Relaxed surfaces of Sc2C3N6 (P63/mcm)

Miller indices refer to the conventional cell with roughly a = 5.9 Å, c = 9.7 Å. A slab's termination, or an adsorbate's site, needn't be the most stable one. Unless it was free, the lattice is the bulk crystal's, which may come from another functional.

A (10-11) slab (18 C, 36 N and 12 Sc atoms), relaxed in r2SCAN:
66
Lattice="5.9585 0 0 2.9792 11.1782 0 0 0 28.3416" pbc="T T F"
N 6.741 4.602 7.498
C 6.99 5.666 8.01
N 8.442 9.874 8.083
Sc 5.718 3.043 8.41
C 8.49 11.012 8.457
N 7.222 6.754 8.565
N 3.955 3.981 8.804
N 5.571 1.009 8.875
Sc 2.898 8.035 9.011
C 4.063 5.157 9.062
N 4.205 6.357 9.327
N 4.792 8.966 9.783
N 6.61 3.15 10.305
Sc 5.934 7.211 10.329
C 4.816 10.062 10.309
C 6.609 4.259 10.823
N 7.744 8.421 10.771
N 4.82 11.151 10.864
Sc 6.021 1.202 11.102
N 6.572 5.358 11.332
C 7.771 9.543 11.254
N 7.779 10.668 11.718
N 4.24 2.158 12.034
N 5.331 7.517 12.473
C 4.211 3.254 12.569
Sc 3.018 0.436 12.659
N 1.233 1.693 12.916
C 5.348 8.607 13.019
N 4.197 4.339 13.131
Sc 5.952 5.639 13.435
C 1.212 2.778 13.473
N 5.401 9.7 13.566
N 1.208 3.878 14.005
N 1.771 6.568 14.337
N 3.537 0.746 14.776
Sc 2.986 4.807 14.906
C 7.725 7.668 14.868
N 4.741 6.107 15.21
C 3.589 1.839 15.323
N 7.705 8.753 15.426
Sc 5.919 10.01 15.683
C 4.727 7.192 15.772
N 3.607 2.929 15.869
N 4.698 8.288 16.307
N 4.138 10.956 16.624
N 2.366 5.088 17.01
C 1.167 0.903 17.087
Sc 2.917 9.244 17.24
C 2.329 6.187 17.519
N 7.097 10.474 17.478
N 1.193 2.025 17.571
C 4.121 0.384 18.033
Sc 3.004 3.235 18.013
N 2.328 7.296 18.037
N 4.146 1.48 18.559
N 4.732 4.089 19.014
Sc 6.04 2.411 19.331
C 4.875 5.289 19.28
N 4.983 6.465 19.537
N 3.367 9.437 19.467
N 1.716 3.692 19.777
Sc 3.22 7.403 19.932
C 3.427 10.612 19.885
N 0.496 0.572 20.259
C 1.948 4.78 20.332
N 2.197 5.844 20.844

A (10-10) slab (12 C, 24 N and 8 Sc atoms), relaxed in r2SCAN:
44
Lattice="5.9585 0 0 0 9.9159 0 0 0 25.2204" pbc="T T F"
N 2.596 1.255 7.62
C 2.594 2.479 7.596
N 2.596 3.703 7.62
Sc 3.057 0.18 9.245
Sc 3.057 4.778 9.245
C 4.975 2.479 9.538
C 1.431 7.437 9.546
N 4.96 1.262 9.561
N 4.96 3.696 9.561
N 1.432 6.215 9.553
N 1.432 8.659 9.553
N 4.394 6.219 10.272
C 4.382 7.437 10.285
N 4.394 8.655 10.272
N 1.938 1.259 10.724
C 1.94 2.479 10.729
N 1.938 3.699 10.724
Sc 0.127 4.981 10.886
Sc 0.127 9.893 10.886
N 5.41 1.258 12.582
C 5.393 2.479 12.582
N 5.41 3.699 12.582
N 0.549 6.216 12.638
C 0.565 7.437 12.638
N 0.549 8.657 12.638
Sc 5.831 0.023 14.334
Sc 5.831 4.935 14.334
N 4.021 6.216 14.496
C 4.018 7.437 14.491
N 4.021 8.657 14.496
N 1.564 1.261 14.949
C 1.576 2.479 14.935
N 1.564 3.697 14.949
N 4.527 1.257 15.667
C 4.528 2.479 15.674
N 4.527 3.701 15.667
N 0.998 6.219 15.659
C 0.983 7.437 15.682
N 0.998 8.654 15.659
Sc 2.901 5.138 15.975
Sc 2.901 9.736 15.975
N 3.362 6.213 17.601
C 3.364 7.437 17.625
N 3.362 8.661 17.601
